Relaxed structures: Fm-3m CsF(100) on Fm-3m SrS(100)

1 cell of CsF(100) on 1 of SrS(100), with [01-1] along [011]; the film is strained by +1.2% and +1.2% in the plane and −0.3% along its normal. The learned potential PET-MAD placed the film on the substrate, for up to three pairs of terminations. DFT then relaxed up to 6 Å on each side of the interface, with the rest of the substrate held and the rest of the film rigid, and the same atoms of each slab alone.

The interface (7 Cs, 7 F, 6 S and 6 Sr atoms), relaxed in r2SCAN+rVV10:
26
Lattice="4.2603 0 0 0 4.2603 0 0 0 50.4" pbc="T T F"
S 0.004 0.003 7.161
Sr 2.134 2.133 7.207
Sr 0.005 0.004 10.149
S 2.133 2.134 10.165
S 0 0 13.171
Sr 2.13 2.13 13.171
Sr 0 0 16.184
S 2.13 2.13 16.184
Sr 2.13 2.127 19.181
S 0 4.257 19.214
S 2.13 2.124 22.161
Sr 0 4.254 22.242
F 0 4.249 24.883
Cs 2.131 2.117 25.354
Cs 0.006 4.233 28.221
F 2.136 2.103 28.361
Cs 2.144 2.09 31.229
F 0.014 4.22 31.229
F 2.144 2.09 34.196
Cs 0.014 4.22 34.196
Cs 2.144 2.09 37.163
F 0.014 4.22 37.163
Cs 0.022 4.229 40.137
F 2.139 2.094 40.194
F 0.01 4.218 43.027
Cs 2.142 2.091 43.128

The strained slab of Fm-3m CsF(100) alone (7 Cs and 7 F atoms), relaxed in r2SCAN+rVV10:
14
Lattice="4.2603 0 0 0 4.2603 0 0 0 32" pbc="T T F"
Cs 2.157 2.044 7.06
F 0.023 4.175 7.156
F 2.169 2.066 10.005
Cs 0.039 4.187 10.056
Cs 2.174 2.048 13.041
F 0.044 4.178 13.041
F 2.174 2.048 16.008
Cs 0.044 4.178 16.008
Cs 2.174 2.048 18.975
F 0.044 4.178 18.975
Cs 0.052 4.186 21.949
F 2.168 2.052 22.006
F 0.039 4.176 24.839
Cs 2.172 2.048 24.94
